Relaxed point defects in CuGaSeS (I212121)

Each is one defect in a periodic cell, named by the atoms that it adds and removes. Nearby atoms may have rearranged, and its site needn't be the most stable one. Unless it was free, the lattice is the bulk crystal's, which may come from another functional.

As in place of one S atom (AsCu32Ga32S31Se32, charge +1), relaxed in r2SCAN:
128
Lattice="-10.8731 0 10.8215 10.8731 0 10.8215 0 10.9533 10.8215" pbc="T T T"
Se -1.295 0.005 2.702
Ga -2.717 1.366 4.089
Ga 2.716 1.358 4.096
Cu 0.002 4.088 4.213
S -4.081 0.028 5.407
S 1.356 0.02 5.41
S -1.364 2.711 5.409
Ga 0.003 1.371 6.728
Se -6.86 0 8.112
Se -1.422 0.004 8.107
Se 1.415 2.737 8.111
Se -4.032 2.751 8.116
Se -1.41 5.468 8.115
Ga -5.451 4.085 9.544
Ga 0.001 4.099 9.507
Ga 5.435 4.1 9.495
Ga -0.001 9.574 9.51
Cu -8.162 1.374 9.626
Cu -2.727 1.371 9.627
Cu 2.716 1.367 9.63
Cu 8.146 1.358 9.611
Cu -2.723 6.834 9.637
Cu 2.718 6.839 9.634
S -6.795 2.74 10.842
S -1.362 2.759 10.821
S 4.079 2.759 10.816
S -4.081 5.443 10.83
S 1.36 5.442 10.82
S -1.363 8.233 10.82
Cu -5.429 1.364 12.029
Cu 0.004 1.368 12.014
Cu 5.447 1.375 12.015
Cu 0.002 6.84 12.012
Ga -2.715 4.104 12.15
Ga 2.72 4.1 12.141
Se 4.141 0.006 13.524
Se -9.553 2.715 13.541
Se -4.124 2.724 13.533
Se 1.305 2.732 13.524
Se 6.746 2.741 13.526
Se -1.302 5.474 13.529
Se 4.131 5.474 13.524
Se -4.131 8.215 13.522
Se 1.302 8.205 13.524
Se -6.708 5.46 13.559
Ga -2.716 1.354 14.921
Ga 2.716 1.368 14.911
Ga -8.126 6.819 14.926
Ga -2.724 6.841 14.913
Ga 2.708 6.833 14.914
Ga 8.152 6.841 14.92
Cu -0.001 4.101 15.047
Cu 5.437 4.103 15.041
Cu -5.437 9.58 15.045
Cu -0.003 9.581 15.042
Cu 5.433 9.569 15.047
Cu -5.426 4.087 15.062
S -4.079 0.013 16.23
S 1.361 0.02 16.226
S -6.794 2.696 16.236
S -1.358 2.696 16.225
S 4.078 2.712 16.228
S -9.519 5.495 16.225
S -4.078 5.503 16.23
S 1.358 5.495 16.236
S 6.793 5.497 16.233
S -6.792 8.187 16.239
S -1.362 8.185 16.222
S 4.079 8.17 16.231
Cu -8.152 4.104 17.419
Cu -2.728 4.089 17.402
Cu 2.713 4.087 17.431
Cu 8.156 4.105 17.426
Cu -2.716 9.584 17.417
Cu 2.736 9.592 17.404
Ga -5.441 1.358 17.556
Ga 0.003 1.367 17.561
Ga 5.436 1.37 17.559
Ga -5.433 6.84 17.556
Ga -0.024 6.826 17.555
Ga 5.436 6.844 17.562
Se -4.026 2.731 18.924
Se 1.394 2.738 18.938
Se -6.851 5.469 18.93
Se -1.447 5.451 18.901
Se 4.013 5.452 18.943
Se -9.455 8.212 18.936
Se -4.027 8.225 18.931
Se 6.854 8.21 18.94
Se 1.394 8.252 18.89
Se 4.024 10.94 18.939
Ga -5.45 9.58 20.322
Ga -0.006 9.6 20.32
Ga 5.466 9.611 20.334
Ga -0.011 4.137 20.362
Cu -2.722 6.833 20.429
Cu 2.784 6.942 20.368
S -1.38 2.732 21.624
S -4.074 5.441 21.631
As 1.372 5.602 21.641
S -6.794 8.233 21.642
S -1.397 8.263 21.618
S 4.114 8.268 21.64
S -9.512 10.921 21.642
S -4.09 10.935 21.631
S 1.358 10.927 21.638
S 6.814 10.938 21.65
Cu 0.012 1.379 22.835
Cu -5.43 6.834 22.83
Cu 5.433 6.838 22.848
Ga -2.71 4.082 22.934
Cu -0.071 6.96 22.919
Ga 2.701 4.133 22.966
Ga -8.155 9.576 22.965
Ga -2.749 9.6 22.963
Ga 2.733 9.601 22.952
Ga 8.164 9.583 22.97
Se -1.294 5.463 24.336
Se -4.135 8.199 24.346
Se -1.304 10.942 24.337
Se 1.339 8.235 24.373
Se -6.737 10.939 24.351
Cu -0.01 9.581 25.871
S -1.359 8.177 27.053
Cu -2.714 9.576 28.247
Cu 2.722 9.584 28.245
Ga 0.008 6.836 28.38
Se -1.411 10.935 29.752

As in place of one S atom (AsCu32Ga32S31Se32, atomic moments summing to 0.8 μB), relaxed in r2SCAN:
128
Lattice="-10.8731 0 10.8215 10.8731 0 10.8215 0 10.9533 10.8215" pbc="T T T"
Se -1.296 0.006 2.705
Ga -2.716 1.368 4.088
Ga 2.716 1.363 4.091
Cu 0.009 4.093 4.222
S -4.077 0.031 5.408
S 1.36 0.024 5.411
S -1.361 2.71 5.409
Ga 0.003 1.368 6.727
Se -6.859 0.005 8.11
Se -1.42 0.006 8.109
Se 1.413 2.736 8.112
Se -4.032 2.751 8.115
Se -1.409 5.473 8.113
Ga -5.452 4.082 9.539
Ga 0.001 4.101 9.502
Ga 5.437 4.105 9.495
Ga 0.002 9.586 9.505
Cu -8.161 1.381 9.634
Cu -2.725 1.376 9.632
Cu 2.716 1.369 9.636
Cu 8.144 1.361 9.618
Cu -2.719 6.84 9.642
Cu 2.717 6.842 9.639
S -6.787 2.742 10.845
S -1.36 2.765 10.821
S 4.08 2.766 10.817
S -4.081 5.443 10.824
S 1.359 5.442 10.82
S -1.358 8.243 10.819
Cu -5.425 1.362 12.03
Cu 0.004 1.369 12.014
Cu 5.444 1.378 12.017
Cu 0.001 6.844 12.013
Ga -2.717 4.106 12.147
Ga 2.72 4.102 12.142
Se 4.141 0.007 13.525
Se -9.549 2.723 13.538
Se -4.124 2.73 13.531
Se 1.306 2.733 13.524
Se 6.747 2.745 13.528
Se -1.304 5.476 13.527
Se 4.128 5.476 13.526
Se -4.13 8.218 13.521
Se 1.304 8.211 13.523
Se -6.709 5.456 13.557
Ga -2.714 1.361 14.913
Ga 2.718 1.366 14.913
Ga -8.124 6.822 14.916
Ga -2.725 6.844 14.911
Ga 2.708 6.838 14.914
Ga 8.154 6.839 14.908
Cu -0.002 4.105 15.05
Cu 5.434 4.107 15.048
Cu -0.003 9.584 15.048
Cu -5.426 4.09 15.069
Cu -5.437 9.582 15.051
Cu 5.435 9.577 15.052
S -4.076 0.023 16.23
S 1.362 0.024 16.228
S -6.795 2.696 16.237
S -1.36 2.697 16.224
S 4.076 2.71 16.231
S -9.512 5.502 16.226
S -4.077 5.509 16.23
S 1.358 5.5 16.235
S 6.796 5.502 16.231
S -6.792 8.184 16.238
S -1.363 8.184 16.222
S 4.08 8.173 16.231
Cu -8.152 4.105 17.422
Cu -2.728 4.092 17.403
Cu 2.709 4.091 17.432
Cu 8.158 4.108 17.426
Cu -2.717 9.584 17.42
Cu 2.736 9.593 17.41
Ga -5.439 1.362 17.555
Ga 0.005 1.369 17.556
Ga 5.437 1.369 17.556
Ga -5.431 6.843 17.554
Ga -0.027 6.825 17.554
Ga 5.438 6.842 17.561
Se -4.027 2.734 18.927
Se 1.39 2.736 18.936
Se -6.85 5.473 18.932
Se -1.446 5.453 18.904
Se 4.016 5.458 18.942
Se -9.458 8.214 18.937
Se -4.027 8.223 18.935
Se 6.854 8.212 18.939
Se 1.389 8.251 18.893
Se 4.027 10.944 18.942
Ga -5.45 9.584 20.315
Ga -0.006 9.598 20.318
Ga 5.469 9.61 20.334
Ga -0.007 4.136 20.355
Cu -2.722 6.834 20.438
Cu 2.788 6.948 20.373
S -1.376 2.735 21.622
S -4.075 5.441 21.637
As 1.367 5.602 21.642
S -6.795 8.242 21.642
S -1.4 8.274 21.62
S 4.119 8.273 21.645
S -9.513 10.927 21.642
S -4.091 10.933 21.627
S 1.359 10.924 21.64
S 6.812 10.937 21.653
Cu 0.01 1.383 22.838
Cu -5.435 6.839 22.831
Ga -2.708 4.078 22.931
Cu 5.434 6.836 22.85
Cu -0.075 6.961 22.92
Ga 2.707 4.133 22.955
Ga -8.156 9.585 22.964
Ga -2.749 9.605 22.957
Ga 2.734 9.598 22.955
Ga 8.166 9.586 22.971
Se -1.298 5.458 24.336
Se -4.133 8.206 24.343
Se -1.306 10.944 24.337
Se 1.34 8.243 24.377
Se -6.738 10.942 24.352
Cu -0.011 9.587 25.877
S -1.361 8.174 27.051
Cu -2.714 9.579 28.244
Cu 2.722 9.584 28.247
Ga 0.01 6.839 28.376
Se -1.412 10.942 29.75

Sb in place of one Se atom (Cu32Ga32S32SbSe31, charge -1), relaxed in r2SCAN:
128
Lattice="-10.8731 0 10.8215 10.8731 0 10.8215 0 10.9533 10.8215" pbc="T T T"
Ga -2.72 1.362 4.089
Ga 2.729 1.359 4.084
Cu -0.015 4.112 4.245
S -4.082 0.025 5.409
S 1.33 0.042 5.428
S -1.372 2.703 5.415
Ga -0.013 1.347 6.728
Se 4.029 0.002 8.104
Se -4.036 2.743 8.115
Se 1.401 2.728 8.113
Se -1.414 5.473 8.113
Ga -5.454 4.115 9.505
Ga 0.001 4.098 9.497
Ga 5.443 4.11 9.498
Ga -0.014 9.6 9.505
Cu -8.172 1.354 9.641
Cu -2.704 1.392 9.619
Cu 2.72 1.367 9.634
Cu 8.146 1.365 9.639
Cu -2.728 6.843 9.635
Cu 2.692 6.827 9.606
S -6.8 2.777 10.789
S -1.354 2.772 10.823
S 4.077 2.774 10.818
S -4.077 5.443 10.82
S 1.355 5.44 10.807
S -1.37 8.242 10.811
Cu -5.358 1.429 11.907
Cu 0.003 1.364 12.011
Cu 5.436 1.37 12.011
Cu -0.003 6.842 11.989
Ga 2.725 4.12 12.144
Ga -2.698 4.126 12.154
Se 1.309 2.736 13.519
Se 6.741 2.736 13.522
Se -9.605 2.759 13.537
Se -4.108 2.755 13.505
Se -6.745 5.462 13.514
Se -1.282 5.493 13.525
Se 4.132 5.484 13.531
Se -4.131 8.202 13.53
Se 1.273 8.183 13.505
Se -1.304 10.949 13.526
Ga -2.728 1.369 14.912
Ga 2.714 1.366 14.911
Ga -8.151 6.826 14.908
Ga -2.707 6.837 14.916
Ga 8.178 6.82 14.905
Ga 2.703 6.873 14.903
Cu -5.443 4.089 15.043
Cu 0.006 4.113 15.049
Cu 5.429 4.106 15.049
Cu -5.442 9.577 15.049
Cu 0.008 9.576 15.05
Cu 5.52 9.519 15.145
S 1.36 0.026 16.23
S -1.352 2.71 16.221
S 4.075 2.699 16.232
S -9.522 5.508 16.237
S -4.071 5.491 16.216
S 1.369 5.506 16.234
S 6.8 5.5 16.228
S -6.799 8.17 16.229
S -1.36 8.181 16.237
S -4.026 0.04 16.29
S -6.817 2.756 16.273
S 4.08 8.171 16.255
Cu -2.715 4.1 17.423
Cu 2.72 4.102 17.427
Cu 8.151 4.107 17.428
Cu -2.719 9.582 17.423
Cu 2.71 9.594 17.418
Ga -5.451 1.397 17.529
Cu -8.176 4.131 17.453
Ga -5.426 6.826 17.542
Ga 5.419 6.829 17.546
Ga -0.007 1.366 17.553
Ga 5.431 1.357 17.563
Ga 0 6.835 17.551
Se -1.423 0.001 18.931
Se -4.024 2.737 18.939
Se 1.409 2.733 18.932
Se -6.841 5.474 18.934
Se -1.414 5.466 18.935
Se 4.015 5.473 18.935
Se -9.472 8.222 18.932
Se -4.023 8.203 18.922
Se 1.41 8.215 18.93
Se 6.839 8.202 18.931
Se -6.847 10.937 18.944
Se -1.421 10.945 18.939
Ga -0.002 4.098 20.326
Ga -5.446 9.544 20.339
Ga -0.003 9.578 20.317
Ga 5.435 9.585 20.312
Cu -2.721 6.844 20.456
Cu 2.712 6.848 20.456
S -1.362 2.758 21.637
S -4.074 5.443 21.645
S 1.365 5.437 21.632
S -6.809 8.191 21.598
S -1.348 8.232 21.639
S 4.08 8.243 21.636
S -9.547 10.905 21.621
S -4.03 10.899 21.583
S 1.362 10.916 21.637
S 6.792 10.916 21.644
Cu 0.011 1.368 22.836
Cu 0.012 6.837 22.831
Cu 5.435 6.841 22.836
Cu -5.434 6.852 22.83
Ga -2.713 4.101 22.959
Ga 2.7 4.073 22.97
Ga -8.136 9.587 22.967
Ga -2.722 9.569 22.956
Ga 2.718 9.574 22.961
Ga 8.155 9.576 22.97
Se -1.291 5.462 24.338
Se 1.307 8.206 24.346
Sb -6.553 10.95 24.349
Se 4.128 10.949 24.344
Se -1.315 10.951 24.34
Se -4.099 8.174 24.356
Cu -0.004 9.587 25.864
S -1.353 8.175 27.046
Cu 2.724 9.581 28.247
Cu -2.694 9.557 28.265
Ga 0 6.849 28.378

Sb in place of one Se atom (Cu32Ga32S32SbSe31, charge +1), relaxed in r2SCAN:
128
Lattice="-10.8731 0 10.8215 10.8731 0 10.8215 0 10.9533 10.8215" pbc="T T T"
Se -1.308 0.004 2.703
Ga -2.727 1.364 4.091
Ga 2.731 1.336 4.191
Cu -0.009 4.096 4.2
S -4.082 0.021 5.408
S -1.374 2.713 5.406
S 1.314 0.022 5.454
Ga -0.028 1.371 6.749
Se -4.035 2.736 8.103
Se 1.393 2.734 8.128
Se -1.428 5.468 8.117
Ga -5.434 4.102 9.499
Ga -0.015 4.1 9.513
Ga 5.427 4.114 9.513
Ga -0.016 9.573 9.501
Cu -8.181 1.366 9.619
Cu -2.716 1.386 9.625
Cu 2.711 1.367 9.642
Cu 8.151 1.368 9.638
Cu -2.732 6.845 9.634
Cu 2.67 6.818 9.601
S -6.798 2.738 10.814
S -1.367 2.765 10.827
S 4.073 2.766 10.82
S -4.082 5.444 10.819
S 1.345 5.439 10.816
S -1.378 8.241 10.815
Cu -5.27 1.432 11.891
Cu 0.001 1.37 12.017
Cu 5.428 1.368 12.017
Cu -0.007 6.85 11.996
Ga -2.694 4.136 12.143
Ga 2.711 4.104 12.139
Ga -8.161 4.087 12.16
Sb -6.532 0.02 13.527
Se -9.563 2.707 13.545
Se 1.303 2.734 13.527
Se 6.733 2.734 13.526
Se -4.098 2.769 13.527
Se -6.745 5.467 13.524
Se -1.288 5.497 13.526
Se 4.126 5.476 13.521
Se -4.136 8.206 13.525
Se 1.278 8.196 13.518
Ga -2.689 1.393 14.907
Ga 2.712 1.36 14.913
Ga -8.158 6.834 14.918
Ga -2.717 6.846 14.915
Ga 8.164 6.806 14.939
Ga 2.713 6.854 14.896
Cu 0.009 4.117 15.048
Cu 5.42 4.102 15.047
Cu -5.444 9.577 15.048
Cu -0.005 9.583 15.048
Cu -5.453 4.099 15.053
Cu 5.646 9.487 15.153
S 1.355 0.015 16.225
S -1.344 2.719 16.234
S 4.07 2.698 16.23
S -9.534 5.497 16.225
S -4.074 5.492 16.22
S 1.373 5.513 16.229
S 6.775 5.497 16.232
S -6.799 8.172 16.228
S -1.36 8.183 16.234
S 4.082 8.22 16.218
S -4.047 0.087 16.276
S -6.817 2.765 16.292
Cu -2.714 4.109 17.427
Cu 2.716 4.105 17.42
Cu 8.146 4.107 17.429
Cu -2.721 9.581 17.422
Cu 2.704 9.58 17.438
Ga 0.005 1.358 17.546
Ga 5.424 1.351 17.547
Cu -8.198 4.134 17.469
Ga -5.435 6.822 17.539
Ga 0.001 6.843 17.549
Ga -5.468 1.422 17.591
Ga 5.431 6.846 17.564
Ga 10.856 6.833 17.554
Se -1.421 -0.001 18.929
Se 1.411 2.736 18.928
Se -6.848 5.474 18.938
Se -1.406 5.469 18.937
Se 4.014 5.47 18.934
Se -9.483 8.214 18.916
Se -4.023 8.198 18.916
Se 1.411 8.204 18.942
Se 6.833 8.224 18.943
Se -6.858 10.938 18.936
Se -1.423 10.942 18.944
Se 4.016 10.951 18.939
Se -4.016 2.756 18.953
Ga 0.001 4.1 20.326
Ga -5.464 9.53 20.306
Ga 0.005 9.582 20.322
Ga 5.422 9.595 20.345
Cu -2.721 6.843 20.448
Cu 2.716 6.839 20.465
S -1.352 2.752 21.639
S -4.066 5.443 21.641
S 1.37 5.426 21.645
S -6.816 8.177 21.591
S -1.342 8.22 21.635
S 4.072 8.238 21.646
S -9.53 10.907 21.624
S -4.029 10.873 21.567
S 1.354 10.921 21.645
S 6.793 10.927 21.646
Cu 0.015 1.37 22.837
Cu -5.447 6.832 22.816
Cu 0.016 6.831 22.837
Cu 5.434 6.841 22.838
Ga -2.689 9.575 22.939
Ga -2.724 4.083 22.955
Ga -8.144 9.551 22.95
Ga 2.712 9.578 22.966
Ga 8.149 9.584 22.97
Se -1.306 5.469 24.33
Se -4.106 8.172 24.311
Se 1.305 8.202 24.35
Se -1.305 10.947 24.344
Se 4.125 10.948 24.346
Cu -0.004 9.573 25.868
S -1.374 8.182 27.047
Cu 2.719 9.577 28.242
Cu -2.729 9.582 28.257

Sb in place of one Se atom (Cu32Ga32S32SbSe31, atomic moments summing to 0.7 μB), relaxed in r2SCAN:
128
Lattice="-10.8731 0 10.8215 10.8731 0 10.8215 0 10.9533 10.8215" pbc="T T T"
Ga 2.731 1.35 4.148
Ga -2.723 1.362 4.088
Cu -0.008 4.102 4.227
S -4.08 0.021 5.405
S 1.321 0.036 5.441
S -1.372 2.706 5.41
Ga -0.023 1.36 6.742
Se 4.022 0 8.111
Se -4.033 2.734 8.106
Se 1.403 2.729 8.117
Se -1.421 5.469 8.116
Ga -5.437 4.101 9.498
Ga -0.001 4.098 9.498
Ga 5.435 4.112 9.502
Ga -0.019 9.584 9.499
Cu -8.173 1.353 9.635
Cu -2.706 1.387 9.62
Cu 2.716 1.368 9.64
Cu 8.15 1.368 9.641
Cu -2.726 6.843 9.639
Cu 2.683 6.818 9.602
S -6.794 2.748 10.811
S -1.357 2.77 10.824
S 4.076 2.772 10.819
S -4.081 5.442 10.818
S 1.35 5.438 10.81
S -1.37 8.243 10.817
Cu -5.272 1.44 11.896
Cu 0.006 1.367 12.012
Cu 5.434 1.372 12.012
Cu -0.002 6.844 11.994
Ga -2.688 4.136 12.142
Ga 2.717 4.112 12.14
Ga -8.168 4.081 12.162
Sb -6.544 0.011 13.52
Se -9.576 2.723 13.545
Se 1.307 2.735 13.521
Se 6.738 2.736 13.523
Se -4.091 2.774 13.528
Se -6.742 5.466 13.518
Se -1.283 5.491 13.525
Se 4.132 5.479 13.526
Se -4.134 8.204 13.527
Se 1.282 8.192 13.502
Se -1.305 10.952 13.523
Ga -2.692 1.384 14.907
Ga 2.717 1.362 14.907
Ga -8.154 6.829 14.913
Ga -2.712 6.841 14.913
Ga 8.169 6.809 14.924
Ga 2.699 6.856 14.888
Cu 0.011 4.114 15.048
Cu 5.426 4.103 15.048
Cu -5.444 9.575 15.05
Cu 0.005 9.581 15.044
Cu -5.45 4.101 15.053
Cu 5.608 9.491 15.155
S 1.362 0.021 16.227
S -1.342 2.714 16.232
S 4.074 2.697 16.23
S -9.526 5.504 16.233
S -4.068 5.491 16.218
S 1.372 5.509 16.233
S 6.787 5.497 16.234
S -6.799 8.17 16.23
S -1.356 8.183 16.229
S 4.073 8.196 16.229
S -4.034 0.073 16.278
S -6.814 2.763 16.283
Cu -2.714 4.102 17.426
Cu 2.722 4.103 17.422
Cu 8.151 4.106 17.428
Cu -2.717 9.58 17.419
Cu 2.706 9.594 17.426
Cu -8.185 4.135 17.458
Ga -5.43 6.822 17.539
Ga 0.002 6.841 17.549
Ga 5.429 1.349 17.552
Ga -5.464 1.412 17.563
Ga 0.007 1.361 17.553
Ga 5.431 6.84 17.558
Se -1.425 0.002 18.926
Se -4.02 2.743 18.946
Se 1.417 2.734 18.933
Se -6.844 5.473 18.933
Se -1.409 5.469 18.932
Se 4.019 5.47 18.935
Se -9.474 8.217 18.928
Se -4.022 8.199 18.917
Se 1.417 8.208 18.934
Se 6.839 8.21 18.94
Se -6.852 10.938 18.94
Se -1.426 10.941 18.944
Ga 0.001 4.099 20.321
Ga -5.458 9.53 20.314
Ga 0.007 9.578 20.317
Ga 5.429 9.591 20.326
Cu -2.719 6.843 20.452
Cu 2.716 6.841 20.462
S -1.353 2.758 21.64
S -4.071 5.444 21.64
S 1.37 5.428 21.64
S -6.815 8.183 21.591
S -1.34 8.223 21.636
S 4.077 8.242 21.639
S -9.536 10.898 21.625
S -4.026 10.875 21.571
S 1.361 10.915 21.642
S 6.792 10.923 21.644
Cu 0.013 1.364 22.835
Cu -5.448 6.837 22.816
Cu 0.018 6.831 22.835
Cu 5.436 6.843 22.835
Ga -8.139 9.564 22.948
Ga -2.692 9.57 22.946
Ga -2.72 4.094 22.956
Ga 2.719 9.576 22.967
Ga 8.15 9.58 22.97
Se -1.298 5.463 24.337
Se -4.1 8.169 24.319
Se 1.306 8.204 24.348
Se -1.301 10.947 24.341
Se 4.133 10.949 24.344
Cu -0.002 9.578 25.87
S -1.365 8.176 27.048
Cu 2.722 9.578 28.245
Cu -2.712 9.57 28.259
Ga -0.005 6.84 28.381

Ni in place of one Ga atom (Cu12Ga11NiS12Se12, charge -1, atomic moments summing to 1.8 μB), loosely relaxed in r2SCAN:
48
Lattice="-2.7183 -8.215 -5.4107 2.7183 -8.215 5.4107 -10.8731 0 0" pbc="T T T"
Cu -8.149 -6.854 -4.236
Cu -2.704 -6.836 -4.2
Ga -10.882 -9.586 -4.09
Ga -5.436 -9.586 -4.086
Se -6.84 -10.958 -2.701
Se -1.424 -10.952 -2.689
Se -9.466 -8.223 -2.708
Se -4.029 -8.209 -2.691
Se -6.864 -5.47 -2.727
Se -1.399 -5.471 -2.677
Ga -5.392 -12.374 -1.363
Ga -10.873 -12.325 -1.313
Ga -10.893 -6.893 -1.273
Ga -5.436 -6.796 -1.303
Cu -8.15 -9.586 -1.195
Cu -8.171 -4.108 -1.187
Cu -2.758 -4.105 -1.163
Cu -2.678 -9.538 -1.145
S -6.797 -13.672 -0.009
S -1.355 -13.66 0.01
S -9.492 -11.006 0.002
S -4.082 -10.986 -0.017
S -6.792 -8.181 0
S -9.511 -5.515 0.01
S -4.134 -5.477 0.005
S -6.818 -2.683 -0.015
S -1.347 -2.717 0.015
S -9.512 -0.024 0.001
S -4.066 -0.042 0.001
S -1.325 -8.186 0.069
Cu 0.04 -9.59 1.18
Cu -5.388 -9.542 1.224
Ni -2.752 -6.818 1.157
Cu -0.022 -4.15 1.248
Cu -5.459 -4.068 1.165
Ga -8.133 -12.342 1.323
Ga -2.725 -12.305 1.314
Ga -8.149 -6.852 1.322
Se -1.31 -10.95 2.705
Se -6.73 -10.942 2.697
Se -4.058 -8.16 2.659
Se 1.316 -8.217 2.726
Se -1.355 -5.568 2.661
Se -6.74 -5.47 2.703
Ga -8.148 -9.591 4.1
Ga -2.749 -9.543 4.058
Cu -5.413 -6.885 4.185
Cu -0.025 -6.803 4.216

Ni in place of one Ga atom (Cu12Ga11NiS12Se12, charge +1, atomic moments summing to 1.8 μB), loosely relaxed in r2SCAN:
48
Lattice="-2.7183 -8.215 -5.4107 2.7183 -8.215 5.4107 -10.8731 0 0" pbc="T T T"
Cu -8.154 -6.844 -4.215
Cu -2.699 -6.835 -4.214
Ga -10.874 -9.584 -4.09
Ga -5.439 -9.567 -4.084
Se -6.85 -10.953 -2.707
Se -1.43 -10.963 -2.7
Se -9.459 -8.219 -2.708
Se -4.007 -8.206 -2.704
Se -6.848 -5.477 -2.695
Se -1.421 -5.46 -2.684
Ga -10.866 -12.315 -1.316
Ga -5.411 -12.344 -1.346
Ga -10.891 -6.867 -1.301
Ga -5.398 -6.802 -1.288
Cu -8.147 -9.585 -1.203
Cu -2.687 -9.574 -1.18
Cu -8.171 -4.114 -1.179
Cu -2.768 -4.114 -1.169
S -6.797 -13.667 -0.006
S -1.36 -13.66 -0.009
S -9.508 -10.972 0.001
S -4.08 -10.98 -0.005
S -6.781 -8.181 -0.004
S -1.366 -8.188 0.014
S -9.522 -5.511 0.011
S -6.797 -2.704 -0.009
S -1.358 -2.716 0.016
S -9.509 -0.026 -0.006
S -4.078 -0.019 -0.001
S -4.028 -5.531 0.06
Cu -5.398 -9.554 1.236
Cu -0.01 -9.573 1.181
Ni -2.714 -6.891 1.235
Cu -0.023 -4.153 1.244
Cu -5.406 -4.11 1.153
Ga -8.144 -12.322 1.321
Ga -2.723 -12.316 1.319
Ga -8.144 -6.851 1.318
Se -1.375 -5.546 2.647
Se -6.723 -10.947 2.703
Se -1.306 -10.948 2.711
Se -4.106 -8.154 2.674
Se 1.298 -8.211 2.711
Se -6.723 -5.463 2.687
Ga -8.161 -9.587 4.09
Ga -2.745 -9.54 4.073
Cu -5.439 -6.869 4.195
Cu -0.032 -6.803 4.192

Ni in place of one Ga atom (Cu12Ga11NiS12Se12, charge -3), relaxed in r2SCAN:
48
Lattice="-2.7183 -8.215 -5.4107 2.7183 -8.215 5.4107 -10.8731 0 0" pbc="T T T"
Cu -8.104 -6.836 -4.28
Cu -2.714 -6.829 -4.194
Ga -10.861 -9.591 -4.093
Ga -5.447 -9.577 -4.091
Se -9.423 -8.206 -2.75
Se -6.827 -10.974 -2.701
Se -1.406 -10.955 -2.706
Se -4.048 -8.198 -2.691
Se -6.853 -5.45 -2.746
Se -1.393 -5.473 -2.673
Ga -5.311 -12.369 -1.364
Ga -10.867 -12.324 -1.318
Ga -10.915 -6.949 -1.261
Ga -5.384 -6.717 -1.253
Cu -8.13 -9.566 -1.211
Cu -2.699 -9.541 -1.169
Cu -8.177 -4.105 -1.199
Cu -2.773 -4.1 -1.166
S -6.788 -13.663 -0.025
S -1.359 -13.644 0.015
S -9.476 -11 -0.012
S -4.078 -10.926 0.019
S -6.788 -8.164 -0.001
S -1.374 -8.174 0.034
S -9.52 -5.524 -0.007
S -6.814 -2.734 0.019
S -1.351 -2.715 0.001
S -4.064 -0.059 -0.039
S -9.524 -0.024 0.013
S -4.016 -5.529 0.065
Cu 0.03 -9.567 1.119
Ni -2.625 -6.785 1.129
Cu -5.413 -4.128 1.144
Cu -0.026 -4.138 1.236
Ga -8.13 -12.364 1.317
Ga -2.716 -12.261 1.314
Cu -5.373 -9.478 1.265
Ga -8.155 -6.845 1.31
Se -4.014 -8.071 2.615
Se -1.351 -5.55 2.634
Se -6.737 -10.935 2.689
Se -1.3 -10.917 2.697
Se 1.301 -8.211 2.71
Se -6.737 -5.488 2.714
Ga -2.839 -9.528 4.017
Ga -8.157 -9.583 4.099
Cu -5.386 -6.917 4.183
Cu -0.039 -6.775 4.199

Ni in place of one Ga atom (Cu12Ga11NiS12Se12, charge -2, atomic moments summing to 1 μB), loosely relaxed in r2SCAN:
48
Lattice="-2.7183 -8.215 -5.4107 2.7183 -8.215 5.4107 -10.8731 0 0" pbc="T T T"
Cu -8.13 -6.842 -4.243
Cu -2.702 -6.828 -4.189
Ga -10.871 -9.584 -4.096
Ga -5.437 -9.59 -4.081
Se -6.835 -10.968 -2.698
Se -1.406 -10.967 -2.716
Se -9.443 -8.221 -2.724
Se -4.032 -8.209 -2.693
Se -6.859 -5.458 -2.729
Se -1.39 -5.471 -2.662
Ga -5.354 -12.354 -1.343
Ga -10.867 -12.321 -1.312
Ga -10.903 -6.938 -1.268
Ga -5.4 -6.761 -1.288
Cu -8.134 -9.576 -1.194
Cu -2.689 -9.563 -1.173
Cu -8.175 -4.102 -1.188
Cu -2.778 -4.131 -1.134
S -6.791 -13.657 -0.001
S -1.345 -13.639 0.031
S -9.484 -10.998 0
S -4.076 -10.947 0.017
S -6.786 -8.164 -0.003
S -1.361 -8.191 0.027
S -9.518 -5.526 -0.004
S -6.809 -2.681 -0.019
S -1.35 -2.721 0.01
S -9.517 -0.018 0.007
S -4.06 -0.047 -0.001
S -4.098 -5.53 0.065
Cu -5.454 -4.085 1.145
Cu 0.026 -9.575 1.153
Cu -5.383 -9.505 1.247
Ni -2.667 -6.78 1.198
Cu -0.034 -4.16 1.244
Ga -8.135 -12.346 1.328
Ga -2.719 -12.277 1.327
Ga -8.152 -6.846 1.318
Se -4.046 -8.104 2.646
Se -6.736 -10.931 2.696
Se -1.295 -10.936 2.719
Se 1.307 -8.211 2.722
Se -6.74 -5.472 2.71
Se -1.333 -5.539 2.714
Ga -2.771 -9.513 4.031
Ga -8.157 -9.585 4.104
Cu -5.399 -6.883 4.196
Cu -0.009 -6.799 4.243
